Relaxed structures from a DFT study of Bi at the coincidence interface of Cu(111) with bcc Ta(110)

They can include metastable forms and reference structures, such as a clean host or a free molecule. Learned potentials proposed many of the starting structures, and made any amorphous part.

A periodic cell (BiCu97Ta40), relaxed in r2SCAN with the first 24 atoms held:
138
Lattice="7.5846 4.379 0 -2.5282 8.7579 0 0.9129 1.7468 23.9855" pbc="T T T"
Ta 0.338 3.872 20.048
Ta 3.619 4.77 20.002
Ta 6.896 5.652 20.015
Ta 4.634 7.392 20.05
Ta -0.975 8.268 20.037
Ta 0.043 10.903 19.997
Ta 3.338 11.817 20.033
Ta 1.357 6.507 20.109
Ta 2.33 9.189 20.098
Ta 5.619 10.016 20.083
Cu 1.108 2.26 22.237
Cu 2.27 4.449 22.222
Cu 5.094 4.63 22.236
Cu 1.385 11.192 22.22
Cu 3.554 6.615 22.31
Cu 6.22 6.824 22.319
Cu 0.084 9.008 22.298
Cu 5.026 13.202 22.303
Cu 4.904 8.844 22.408
Cu 3.815 10.988 22.425
Cu 6.289 11.154 22.401
Cu 7.389 9.021 22.455
Cu 1.112 6.769 22.619
Cu 2.482 8.844 22.604
Cu 2.81 2.099 0.323
Cu 0.252 2.052 0.406
Cu 6.593 4.247 0.386
Cu 4.066 4.255 0.392
Cu -0.968 8.682 0.364
Cu 2.809 10.823 0.404
Cu 5.357 10.853 0.443
Cu 1.524 4.217 0.492
Cu 2.81 6.389 0.545
Cu 5.314 6.427 0.498
Cu 4.08 8.611 0.502
Cu 1.536 8.659 0.49
Cu -1.027 4.251 0.583
Cu 0.249 6.471 0.588
Cu 1.558 1.363 2.448
Cu 0.27 3.521 2.542
Cu 2.82 3.531 2.479
Cu 5.347 3.538 2.465
Cu 4.07 5.701 2.541
Cu 6.61 5.72 2.499
Cu 0.258 7.934 2.544
Cu 2.781 7.901 2.539
Cu 1.538 10.12 2.482
Cu 4.06 10.106 2.5
Cu 5.346 12.31 2.476
Cu -1.02 5.727 2.582
Cu 1.521 5.704 2.565
Cu 5.304 7.895 2.572
Cu 0.297 0.629 4.538
Cu 1.548 2.813 4.541
Cu 4.081 2.811 4.531
Cu 4.078 11.566 4.54
Cu 0.248 4.997 4.608
Cu 2.796 4.987 4.57
Cu 5.347 4.997 4.552
Cu -1.002 7.193 4.61
Cu 1.512 7.176 4.6
Cu 4.039 7.174 4.595
Cu 6.585 7.191 4.583
Cu 0.274 9.385 4.561
Cu 2.791 9.366 4.559
Cu 5.3 9.372 4.61
Cu 0.278 2.098 6.587
Cu 2.793 2.093 6.588
Cu 1.515 4.283 6.609
Cu 4.073 4.272 6.584
Cu 6.618 4.267 6.58
Cu 2.772 6.433 6.638
Cu 5.318 6.469 6.617
Cu 1.518 8.635 6.633
Cu 2.81 10.817 6.584
Cu 0.254 6.459 6.701
Cu 4.047 8.631 6.661
Cu -0.992 8.653 6.659
Cu 6.567 8.663 6.669
Cu 5.326 10.837 6.667
Cu 2.77 3.595 8.606
Cu 6.615 5.733 8.583
Cu 1.477 10.137 8.602
Cu 2.812 12.276 8.573
Cu 1.497 1.375 8.676
Cu 0.279 3.557 8.656
Cu 4.065 5.755 8.657
Cu 2.787 7.846 8.658
Cu 4.086 10.1 8.695
Cu 5.301 12.285 8.737
Cu -0.99 5.741 8.805
Cu 1.518 5.722 8.777
Cu 0.246 7.922 8.773
Cu 5.353 7.925 8.76
Cu 5.382 4.955 10.53
Cu 3.979 2.976 10.582
Cu 6.745 7.08 10.7
Cu 1.599 2.89 10.752
Cu 2.946 5.146 10.85
Cu 0.041 9.502 10.808
Cu 5.232 13.711 10.806
Cu 0.299 4.846 10.86
Cu -1.072 7.281 10.886
Bi 2.639 9.21 10.92
Cu 3.944 11.561 10.894
Cu 1.317 6.953 11.024
Cu 4.395 7.155 11.013
Cu 5.492 9.455 10.987
Ta 0.964 1.702 13.109
Ta 1.944 4.311 13.127
Ta 5.257 5.195 13.069
Ta 1.722 11.318 13.114
Ta -0.322 6.053 13.184
Ta 2.963 6.908 13.213
Ta 6.272 7.826 13.151
Ta 0.676 8.641 13.224
Ta 5.048 12.218 13.181
Ta 4.08 9.586 13.31
Ta 0.335 3.879 15.448
Ta 3.615 4.745 15.401
Ta 6.902 5.643 15.41
Ta 0.078 10.883 15.412
Ta 3.362 11.775 15.436
Ta 1.341 6.503 15.483
Ta 4.625 7.37 15.47
Ta -0.941 8.26 15.478
Ta 2.356 9.137 15.5
Ta 5.651 10.011 15.521
Ta 0.962 1.704 17.728
Ta 1.971 4.332 17.738
Ta 5.246 5.207 17.721
Ta 1.705 11.338 17.733
Ta -0.303 6.07 17.81
Ta 2.974 6.961 17.792
Ta 6.263 7.823 17.77
Ta 0.706 8.705 17.788
Ta 3.983 9.593 17.811
Ta 4.999 12.218 17.76

A periodic cell (BiCu97Ta40), relaxed in r2SCAN with the first 24 atoms held:
138
Lattice="7.5846 4.379 0 -2.5282 8.7579 0 0.9129 1.7468 23.9855" pbc="T T T"
Ta 0.338 3.872 20.048
Ta 3.619 4.77 20.002
Ta 6.896 5.652 20.015
Ta 4.634 7.392 20.05
Ta -0.975 8.268 20.037
Ta 0.043 10.903 19.997
Ta 3.338 11.817 20.033
Ta 1.357 6.507 20.109
Ta 2.33 9.189 20.098
Ta 5.619 10.016 20.083
Cu 1.108 2.26 22.237
Cu 2.27 4.449 22.222
Cu 5.094 4.63 22.236
Cu 1.385 11.192 22.22
Cu 3.554 6.615 22.31
Cu 6.22 6.824 22.319
Cu 0.084 9.008 22.298
Cu 5.026 13.202 22.303
Cu 4.904 8.844 22.408
Cu 3.815 10.988 22.425
Cu 6.289 11.154 22.401
Cu 7.389 9.021 22.455
Cu 1.112 6.769 22.619
Cu 2.482 8.844 22.604
Cu 2.828 2.09 0.327
Cu 0.272 2.045 0.404
Cu 4.086 4.247 0.392
Cu 6.61 4.238 0.386
Cu -0.951 8.673 0.367
Cu 2.828 10.814 0.407
Cu 5.375 10.844 0.444
Cu 1.544 4.21 0.488
Cu 2.827 6.381 0.54
Cu 5.334 6.42 0.496
Cu 1.553 8.65 0.495
Cu 4.099 8.603 0.5
Cu -1.007 4.243 0.584
Cu 0.268 6.463 0.592
Cu 1.592 1.346 2.45
Cu 0.309 3.506 2.537
Cu 2.856 3.517 2.478
Cu 5.381 3.519 2.468
Cu 4.105 5.687 2.532
Cu 6.646 5.704 2.491
Cu 2.816 7.886 2.539
Cu 1.572 10.101 2.487
Cu 4.095 10.089 2.503
Cu 5.379 12.293 2.479
Cu -0.985 5.711 2.587
Cu 1.557 5.69 2.565
Cu 0.291 7.916 2.554
Cu 5.34 7.88 2.572
Cu 0.346 0.607 4.538
Cu 1.605 2.793 4.542
Cu 4.13 2.785 4.535
Cu 5.397 4.975 4.539
Cu 4.126 11.539 4.548
Cu 0.307 4.975 4.606
Cu 2.851 4.971 4.567
Cu -0.958 7.167 4.622
Cu 1.565 7.155 4.603
Cu 4.091 7.153 4.592
Cu 6.643 7.168 4.571
Cu 2.84 9.342 4.563
Cu 5.352 9.349 4.614
Cu 0.319 9.362 4.569
Cu 0.351 2.076 6.585
Cu 2.866 2.059 6.608
Cu 4.139 4.237 6.567
Cu 6.681 4.238 6.573
Cu 1.598 4.259 6.614
Cu 5.393 6.436 6.597
Cu 1.576 8.609 6.633
Cu 6.659 8.643 6.644
Cu 2.87 10.778 6.595
Cu 0.32 6.434 6.698
Cu 2.842 6.422 6.651
Cu -0.936 8.622 6.663
Cu 4.103 8.609 6.664
Cu 5.375 10.794 6.7
Cu 2.862 3.554 8.62
Cu 4.154 5.671 8.613
Cu 6.706 5.697 8.591
Cu 5.474 7.92 8.632
Cu 2.898 12.229 8.552
Cu 1.582 1.355 8.669
Cu 0.374 3.533 8.676
Cu 2.804 7.886 8.696
Cu 1.592 10.057 8.651
Cu 5.372 12.246 8.736
Cu -0.908 5.722 8.804
Cu 1.606 5.699 8.779
Cu 0.327 7.898 8.763
Cu 4.114 10.043 8.796
Cu 1.601 11.591 10.535
Cu 5.529 4.826 10.558
Cu 0.219 9.467 10.734
Cu 1.734 2.849 10.792
Cu 6.914 7.061 10.762
Cu 5.37 13.683 10.779
Cu 0.423 4.883 10.874
Cu 3.018 4.975 10.888
Cu -0.953 7.32 10.878
Bi 4.304 7.32 10.916
Cu 4 11.419 10.882
Cu 1.434 7.082 10.979
Cu 2.562 9.369 10.988
Cu 5.608 9.59 11.036
Ta 0.933 1.709 13.109
Ta 5.236 5.195 13.102
Ta 1.693 11.322 13.074
Ta 1.907 4.319 13.17
Ta -0.307 6.102 13.184
Ta 6.27 7.888 13.21
Ta 0.684 8.704 13.167
Ta 3.985 9.619 13.214
Ta 5.016 12.224 13.151
Ta 2.878 6.943 13.304
Ta 3.598 4.758 15.422
Ta 6.879 5.652 15.411
Ta 0.055 10.893 15.409
Ta 3.343 11.787 15.416
Ta 0.309 3.898 15.467
Ta 1.304 6.525 15.522
Ta 4.601 7.398 15.488
Ta -0.962 8.278 15.458
Ta 2.333 9.163 15.484
Ta 5.612 10.033 15.481
Ta 0.947 1.704 17.728
Ta 1.962 4.335 17.744
Ta 5.24 5.209 17.728
Ta 1.699 11.339 17.726
Ta -0.32 6.081 17.809
Ta 2.965 6.972 17.801
Ta 6.249 7.833 17.774
Ta 0.693 8.714 17.782
Ta 3.974 9.603 17.803
Ta 4.989 12.221 17.755

A periodic cell (BiCu97Ta40), relaxed in r2SCAN with the first 24 atoms held:
138
Lattice="7.5846 4.379 0 -2.5282 8.7579 0 0.9129 1.7468 23.9855" pbc="T T T"
Ta 0.338 3.872 20.048
Ta 3.619 4.77 20.002
Ta 6.896 5.652 20.015
Ta 4.634 7.392 20.05
Ta -0.975 8.268 20.037
Ta 0.043 10.903 19.997
Ta 3.338 11.817 20.033
Ta 1.357 6.507 20.109
Ta 2.33 9.189 20.098
Ta 5.619 10.016 20.083
Cu 1.108 2.26 22.237
Cu 2.27 4.449 22.222
Cu 5.094 4.63 22.236
Cu 1.385 11.192 22.22
Cu 3.554 6.615 22.31
Cu 6.22 6.824 22.319
Cu 0.084 9.008 22.298
Cu 5.026 13.202 22.303
Cu 4.904 8.844 22.408
Cu 3.815 10.988 22.425
Cu 6.289 11.154 22.401
Cu 7.389 9.021 22.455
Cu 1.112 6.769 22.619
Cu 2.482 8.844 22.604
Cu 2.825 2.073 0.327
Cu 0.264 2.024 0.403
Cu 4.08 4.229 0.394
Cu 6.604 4.221 0.386
Cu -0.954 8.657 0.362
Cu 2.825 10.799 0.409
Cu 5.37 10.825 0.443
Cu 1.538 4.187 0.486
Cu 2.822 6.362 0.538
Cu 5.328 6.402 0.498
Cu 1.551 8.635 0.495
Cu 4.096 8.585 0.501
Cu -1.012 4.224 0.583
Cu 0.264 6.444 0.59
Cu 1.584 1.312 2.446
Cu 0.296 3.466 2.536
Cu 2.845 3.482 2.479
Cu 5.372 3.492 2.471
Cu 4.092 5.656 2.538
Cu 6.632 5.671 2.495
Cu 0.285 7.886 2.543
Cu 2.811 7.853 2.538
Cu 1.568 10.073 2.486
Cu 4.09 10.057 2.504
Cu 5.371 12.262 2.467
Cu -0.993 5.674 2.58
Cu 1.546 5.651 2.559
Cu 5.332 7.846 2.579
Cu 0.329 0.559 4.526
Cu 1.588 2.737 4.54
Cu 4.12 2.745 4.538
Cu 4.116 11.5 4.538
Cu 0.286 4.914 4.601
Cu 2.831 4.919 4.57
Cu 5.377 4.936 4.554
Cu -0.969 7.119 4.593
Cu 1.555 7.101 4.586
Cu 4.079 7.108 4.606
Cu 6.623 7.117 4.589
Cu 0.316 9.315 4.553
Cu 2.835 9.298 4.562
Cu 5.345 9.301 4.623
Cu 0.326 2.004 6.589
Cu 2.859 1.993 6.592
Cu 1.57 4.165 6.607
Cu 4.114 4.193 6.591
Cu 6.656 4.188 6.569
Cu 0.291 6.358 6.65
Cu 5.365 6.386 6.642
Cu 1.581 8.532 6.612
Cu -0.956 8.569 6.617
Cu 2.862 10.73 6.585
Cu 2.837 6.354 6.652
Cu 4.106 8.552 6.682
Cu 6.623 8.558 6.686
Cu 5.36 10.743 6.678
Cu 2.859 3.469 8.627
Cu 1.58 5.556 8.64
Cu 6.68 5.629 8.599
Cu 1.59 9.963 8.606
Cu 2.882 12.174 8.551
Cu 0.327 3.429 8.716
Cu 4.15 5.632 8.72
Cu 0.264 7.843 8.65
Cu 2.887 7.804 8.705
Cu -0.953 10.043 8.652
Cu 5.345 12.185 8.707
Cu -0.959 5.619 8.775
Cu 5.403 7.815 8.798
Cu 4.092 9.975 8.778
Cu 1.637 11.432 10.497
Cu 5.555 4.773 10.583
Cu 0.237 9.435 10.715
Cu 1.731 2.825 10.79
Cu 6.775 6.883 10.781
Cu 5.425 13.617 10.764
Bi 1.509 6.881 10.919
Cu -1.109 7.137 10.855
Cu 2.742 9.257 10.936
Cu 5.365 9.323 10.911
Cu 4.013 11.376 10.877
Cu 0.172 4.636 10.963
Cu 3.234 4.836 11.012
Cu 4.386 7.112 11.011
Ta 0.926 1.748 13.103
Ta 5.248 5.262 13.102
Ta 1.689 11.375 13.05
Ta 4.993 12.273 13.148
Ta 1.887 4.354 13.183
Ta -0.377 6.1 13.238
Ta 6.221 7.889 13.159
Ta 0.702 8.755 13.183
Ta 3.993 9.648 13.211
Ta 3.029 6.992 13.309
Ta 3.598 4.785 15.43
Ta 6.891 5.677 15.422
Ta 0.055 10.925 15.39
Ta 3.34 11.816 15.422
Ta 0.301 3.923 15.456
Ta 1.323 6.552 15.508
Ta 4.618 7.426 15.505
Ta -0.953 8.305 15.451
Ta 2.334 9.192 15.478
Ta 5.604 10.058 15.498
Ta 0.954 1.718 17.725
Ta 1.961 4.348 17.747
Ta 5.243 5.218 17.733
Ta 1.696 11.355 17.723
Ta -0.315 6.094 17.811
Ta 2.963 6.983 17.804
Ta 6.254 7.845 17.775
Ta 0.695 8.725 17.779
Ta 3.971 9.617 17.798
Ta 4.996 12.236 17.756

A periodic cell (BiCu97Ta40), relaxed in r2SCAN with the first 24 atoms held:
138
Lattice="7.5846 4.379 0 -2.5282 8.7579 0 0.9129 1.7468 23.9855" pbc="T T T"
Ta 0.338 3.872 20.048
Ta 3.619 4.77 20.002
Ta 6.896 5.652 20.015
Ta 4.634 7.392 20.05
Ta -0.975 8.268 20.037
Ta 0.043 10.903 19.997
Ta 3.338 11.817 20.033
Ta 1.357 6.507 20.109
Ta 2.33 9.189 20.098
Ta 5.619 10.016 20.083
Cu 1.108 2.26 22.237
Cu 2.27 4.449 22.222
Cu 5.094 4.63 22.236
Cu 1.385 11.192 22.22
Cu 3.554 6.615 22.31
Cu 6.22 6.824 22.319
Cu 0.084 9.008 22.298
Cu 5.026 13.202 22.303
Cu 4.904 8.844 22.408
Cu 3.815 10.988 22.425
Cu 6.289 11.154 22.401
Cu 7.389 9.021 22.455
Cu 1.112 6.769 22.619
Cu 2.482 8.844 22.604
Cu 2.813 2.117 0.328
Cu 0.257 2.071 0.409
Cu 4.069 4.275 0.393
Cu 6.595 4.264 0.385
Cu -0.964 8.702 0.363
Cu 2.811 10.84 0.405
Cu 5.359 10.871 0.439
Cu 1.531 4.239 0.495
Cu 2.815 6.412 0.547
Cu 5.319 6.445 0.497
Cu 4.085 8.63 0.502
Cu 1.539 8.678 0.491
Cu -1.023 4.269 0.58
Cu 0.252 6.492 0.585
Cu 1.564 1.395 2.459
Cu 0.281 3.555 2.539
Cu 2.826 3.567 2.485
Cu 5.348 3.569 2.467
Cu 4.078 5.738 2.54
Cu 6.617 5.749 2.497
Cu 2.79 7.941 2.543
Cu 0.264 7.972 2.545
Cu 4.064 10.14 2.498
Cu 1.542 10.152 2.492
Cu 5.349 12.344 2.47
Cu 1.53 5.746 2.565
Cu -1.015 5.761 2.572
Cu 5.314 7.928 2.567
Cu 0.303 0.67 4.544
Cu 4.081 2.86 4.547
Cu 4.08 11.611 4.537
Cu 1.563 2.863 4.551
Cu 0.262 5.048 4.592
Cu 2.808 5.046 4.57
Cu 5.353 5.04 4.55
Cu -0.998 7.242 4.595
Cu 1.527 7.24 4.601
Cu 4.054 7.228 4.592
Cu 6.603 7.232 4.57
Cu 0.282 9.434 4.584
Cu 2.8 9.421 4.574
Cu 5.309 9.418 4.596
Cu 2.811 2.147 6.632
Cu 0.303 2.152 6.586
Cu 4.073 4.342 6.594
Cu 6.621 4.317 6.588
Cu 1.537 4.355 6.604
Cu 2.79 6.533 6.642
Cu 5.338 6.517 6.592
Cu 6.588 8.715 6.629
Cu 2.802 10.893 6.6
Cu 5.321 10.897 6.647
Cu 0.281 6.544 6.652
Cu -0.984 8.707 6.67
Cu 1.542 8.715 6.677
Cu 4.05 8.696 6.666
Cu 0.301 3.626 8.647
Cu 5.334 3.602 8.604
Cu 2.778 3.667 8.626
Cu -0.921 5.846 8.646
Cu 4.054 5.845 8.634
Cu 6.636 5.797 8.573
Cu 1.52 1.436 8.697
Cu 1.559 5.825 8.726
Cu 5.353 7.955 8.665
Cu 1.53 10.19 8.714
Cu 4.002 10.186 8.676
Cu 0.291 8.027 8.78
Cu 2.8 7.991 8.812
Cu 5.318 12.354 8.751
Cu 5.35 5.113 10.507
Cu 3.957 3.017 10.616
Cu 6.743 7.122 10.697
Cu 1.557 2.95 10.763
Cu 0.467 5.036 10.835
Cu 2.941 5.181 10.846
Cu 0.18 9.661 10.808
Cu 5.233 13.746 10.81
Cu 1.561 7.217 10.912
Cu 4.215 7.27 10.935
Bi 5.432 9.645 10.914
Cu -0.836 7.53 10.979
Cu 2.555 9.419 11.001
Cu 3.745 11.69 10.977
Ta 0.974 1.663 13.114
Ta 1.956 4.275 13.133
Ta 5.254 5.148 13.053
Ta 1.705 11.268 13.117
Ta -0.271 6.059 13.234
Ta 2.958 6.887 13.205
Ta 6.247 7.771 13.176
Ta 0.733 8.647 13.166
Ta 5.057 12.186 13.185
Ta 3.924 9.541 13.307
Ta 0.323 3.857 15.443
Ta 3.614 4.72 15.41
Ta 6.899 5.613 15.396
Ta 0.063 10.862 15.424
Ta 3.359 11.751 15.444
Ta 1.344 6.482 15.495
Ta 4.619 7.347 15.468
Ta -0.935 8.238 15.461
Ta 2.335 9.114 15.515
Ta 5.63 9.988 15.505
Ta 0.953 1.691 17.727
Ta 1.963 4.319 17.742
Ta 5.247 5.191 17.72
Ta 1.702 11.328 17.738
Ta -0.309 6.059 17.811
Ta 2.975 6.948 17.787
Ta 6.259 7.815 17.767
Ta 0.699 8.694 17.787
Ta 3.983 9.584 17.813
Ta 5.001 12.206 17.763

A periodic cell (BiCu97Ta40), relaxed in r2SCAN with the first 24 atoms held:
138
Lattice="7.5846 4.379 0 -2.5282 8.7579 0 0.9129 1.7468 23.9855" pbc="T T T"
Ta 0.338 3.872 20.048
Ta 3.619 4.77 20.002
Ta 6.896 5.652 20.015
Ta 4.634 7.392 20.05
Ta -0.975 8.268 20.037
Ta 0.043 10.903 19.997
Ta 3.338 11.817 20.033
Ta 1.357 6.507 20.109
Ta 2.33 9.189 20.098
Ta 5.619 10.016 20.083
Cu 1.108 2.26 22.237
Cu 2.27 4.449 22.222
Cu 5.094 4.63 22.236
Cu 1.385 11.192 22.22
Cu 3.554 6.615 22.31
Cu 6.22 6.824 22.319
Cu 0.084 9.008 22.298
Cu 5.026 13.202 22.303
Cu 4.904 8.844 22.408
Cu 3.815 10.988 22.425
Cu 6.289 11.154 22.401
Cu 7.389 9.021 22.455
Cu 1.112 6.769 22.619
Cu 2.482 8.844 22.604
Cu 2.799 2.124 0.326
Cu 0.243 2.08 0.409
Cu 4.054 4.282 0.389
Cu 6.58 4.272 0.383
Cu -0.979 8.71 0.363
Cu 2.797 10.847 0.404
Cu 5.341 10.878 0.441
Cu 1.515 4.246 0.499
Cu 5.301 6.453 0.496
Cu 4.069 8.637 0.505
Cu 1.523 8.684 0.489
Cu -1.038 4.275 0.581
Cu 2.798 6.42 0.55
Cu 0.235 6.499 0.585
Cu 1.539 1.411 2.457
Cu 0.253 3.569 2.546
Cu 2.801 3.581 2.484
Cu 5.322 3.583 2.463
Cu 4.048 5.751 2.538
Cu 6.589 5.766 2.492
Cu 0.231 7.986 2.544
Cu 2.758 7.953 2.544
Cu 1.515 10.166 2.488
Cu 4.033 10.15 2.503
Cu 5.319 12.356 2.469
Cu -1.048 5.773 2.571
Cu 1.497 5.759 2.568
Cu 5.285 7.94 2.571
Cu 0.264 0.693 4.534
Cu 4.047 2.878 4.542
Cu 5.314 5.062 4.542
Cu 4.038 11.629 4.536
Cu 1.528 2.883 4.553
Cu 0.212 5.071 4.599
Cu 2.761 5.065 4.565
Cu 4.007 7.243 4.59
Cu -1.045 7.26 4.597
Cu 1.472 7.261 4.604
Cu 6.563 7.252 4.575
Cu 2.753 9.436 4.58
Cu 5.263 9.434 4.603
Cu 0.245 9.457 4.583
Cu 0.257 2.179 6.584
Cu 2.772 2.176 6.638
Cu 6.57 4.346 6.57
Cu 1.476 4.381 6.6
Cu 4.011 4.371 6.57
Cu 2.713 6.558 6.627
Cu 5.285 6.551 6.593
Cu -1.026 8.744 6.646
Cu 6.524 8.744 6.647
Cu 2.756 10.907 6.611
Cu 0.197 6.562 6.682
Cu 1.483 8.737 6.697
Cu 3.99 8.701 6.664
Cu 5.27 10.911 6.654
Cu 0.228 3.667 8.627
Cu 2.703 3.698 8.63
Cu 5.228 3.669 8.554
Cu 6.571 5.839 8.563
Cu 3.971 5.893 8.59
Cu 1.467 1.466 8.699
Cu 1.472 5.857 8.71
Cu 5.281 8.032 8.717
Cu 4.006 10.134 8.669
Cu 5.297 12.403 8.669
Cu -1.029 5.848 8.777
Cu 0.216 8.047 8.798
Cu 2.725 8.012 8.83
Cu 1.467 10.221 8.75
Cu 5.218 5.259 10.494
Cu 6.618 7.236 10.632
Cu 3.77 3.109 10.711
Cu 1.425 2.953 10.758
Cu 0.32 5.034 10.796
Cu 7.72 5.117 10.825
Cu 2.829 5.284 10.786
Cu 0.105 9.636 10.841
Cu 1.415 7.189 10.916
Cu -0.968 7.419 10.95
Cu 4.173 7.441 10.933
Bi 3.805 11.549 10.912
Cu 5.532 9.475 10.982
Cu 2.486 9.274 11.058
Ta 1.02 1.66 13.139
Ta 2.001 4.263 13.103
Ta 5.256 5.146 13.062
Ta 6.285 7.771 13.122
Ta -0.275 5.995 13.185
Ta 2.971 6.877 13.171
Ta 0.715 8.594 13.186
Ta 4.04 9.47 13.238
Ta 1.718 11.192 13.182
Ta 5.133 12.181 13.302
Ta 0.352 3.847 15.432
Ta 3.637 4.706 15.403
Ta 6.912 5.604 15.405
Ta 4.64 7.327 15.446
Ta 0.091 10.846 15.444
Ta 1.364 6.458 15.482
Ta -0.901 8.22 15.512
Ta 2.376 9.087 15.486
Ta 5.657 9.959 15.495
Ta 3.381 11.727 15.465
Ta 0.962 1.69 17.73
Ta 1.981 4.317 17.737
Ta 5.252 5.192 17.721
Ta 1.718 11.319 17.742
Ta -0.295 6.047 17.808
Ta 2.984 6.944 17.782
Ta 6.269 7.81 17.759
Ta 0.716 8.683 17.794
Ta 3.997 9.57 17.808
Ta 5.007 12.197 17.773

A periodic cell (BiCu97Ta40), relaxed in r2SCAN with the first 24 atoms held:
138
Lattice="7.5846 4.379 0 -2.5282 8.7579 0 0.9129 1.7468 23.9855" pbc="T T T"
Ta 0.338 3.872 20.048
Ta 3.619 4.77 20.002
Ta 6.896 5.652 20.015
Ta 4.634 7.392 20.05
Ta -0.975 8.268 20.037
Ta 0.043 10.903 19.997
Ta 3.338 11.817 20.033
Ta 1.357 6.507 20.109
Ta 2.33 9.189 20.098
Ta 5.619 10.016 20.083
Cu 1.108 2.26 22.237
Cu 2.27 4.449 22.222
Cu 5.094 4.63 22.236
Cu 1.385 11.192 22.22
Cu 3.554 6.615 22.31
Cu 6.22 6.824 22.319
Cu 0.084 9.008 22.298
Cu 5.026 13.202 22.303
Cu 4.904 8.844 22.408
Cu 3.815 10.988 22.425
Cu 6.289 11.154 22.401
Cu 7.389 9.021 22.455
Cu 1.112 6.769 22.619
Cu 2.482 8.844 22.604
Cu 2.841 2.063 0.326
Cu 0.281 2.017 0.4
Cu 4.098 4.222 0.392
Cu 6.621 4.212 0.383
Cu -0.939 8.646 0.365
Cu 2.839 10.788 0.409
Cu 5.384 10.814 0.446
Cu 1.552 4.178 0.482
Cu 2.836 6.352 0.535
Cu 5.344 6.394 0.498
Cu 1.566 8.623 0.498
Cu 4.109 8.575 0.503
Cu -0.997 4.214 0.586
Cu 0.278 6.432 0.595
Cu 1.615 1.296 2.443
Cu 0.325 3.451 2.535
Cu 2.875 3.466 2.469
Cu 5.404 3.475 2.464
Cu 4.122 5.64 2.536
Cu 6.666 5.656 2.489
Cu 2.838 7.833 2.543
Cu 0.313 7.863 2.549
Cu 4.116 10.038 2.51
Cu 1.597 10.051 2.487
Cu 5.4 12.243 2.47
Cu 1.574 5.633 2.56
Cu -0.968 5.653 2.592
Cu 5.359 7.83 2.583
Cu 0.379 0.537 4.527
Cu 1.636 2.72 4.532
Cu 4.165 2.721 4.52
Cu 5.427 4.913 4.538
Cu 4.158 11.476 4.543
Cu 0.328 4.89 4.607
Cu 2.875 4.895 4.566
Cu -0.932 7.092 4.606
Cu 1.595 7.069 4.593
Cu 4.12 7.082 4.614
Cu 6.672 7.095 4.584
Cu 0.357 9.283 4.554
Cu 2.875 9.265 4.571
Cu 5.377 9.271 4.641
Cu 0.397 1.984 6.585
Cu 1.626 4.153 6.617
Cu 4.183 4.157 6.562
Cu 5.446 6.364 6.618
Cu -0.892 8.53 6.639
Cu 1.632 8.481 6.62
Cu 0.391 10.712 6.562
Cu 2.918 10.695 6.574
Cu 4.193 12.926 6.567
Cu 0.339 6.327 6.66
Cu 2.882 6.326 6.665
Cu 4.139 8.503 6.725
Cu 6.676 8.532 6.692
Cu 5.407 10.708 6.694
Cu 2.966 12.133 8.545
Cu 2.931 3.389 8.563
Cu 4.271 5.618 8.603
Cu 6.765 5.612 8.612
Cu 1.666 9.901 8.569
Cu -0.873 10.006 8.638
Cu 0.397 3.408 8.724
Cu 1.596 5.593 8.696
Cu 0.367 7.761 8.709
Cu 5.415 12.164 8.713
Cu -0.887 5.599 8.788
Cu 2.905 7.736 8.838
Cu 5.47 7.795 8.807
Cu 4.152 9.925 8.786
Cu 1.752 11.301 10.478
Cu 5.723 4.716 10.635
Cu 0.358 9.304 10.638
Cu 1.775 2.67 10.82
Cu 6.847 6.916 10.81
Cu -0.968 7.131 10.823
Cu 4.113 11.303 10.849
Cu 5.547 13.613 10.771
Cu 0.3 4.746 10.937
Bi 3.142 4.989 10.902
Cu 5.497 9.36 10.924
Cu 1.401 7.047 10.975
Cu 2.766 9.112 10.957
Cu 4.451 7.267 11.063
Ta 0.887 1.753 13.135
Ta 0.678 8.761 13.13
Ta 1.713 11.376 13.057
Ta 4.968 12.283 13.128
Ta 5.248 5.328 13.155
Ta -0.349 6.164 13.194
Ta 2.919 7.054 13.235
Ta 6.246 7.938 13.174
Ta 3.99 9.652 13.188
Ta 1.828 4.357 13.289
Ta 3.587 4.81 15.448
Ta 6.868 5.694 15.438
Ta -0.972 8.315 15.442
Ta 0.051 10.936 15.4
Ta 3.327 11.829 15.416
Ta 0.276 3.94 15.503
Ta 1.305 6.578 15.499
Ta 4.584 7.449 15.475
Ta 2.32 9.208 15.461
Ta 5.596 10.079 15.485
Ta 0.948 1.72 17.728
Ta 5.23 5.229 17.735
Ta 1.696 11.356 17.725
Ta 1.958 4.358 17.758
Ta -0.323 6.104 17.807
Ta 2.954 6.996 17.799
Ta 6.241 7.856 17.778
Ta 0.689 8.73 17.771
Ta 3.965 9.622 17.796
Ta 4.984 12.238 17.753
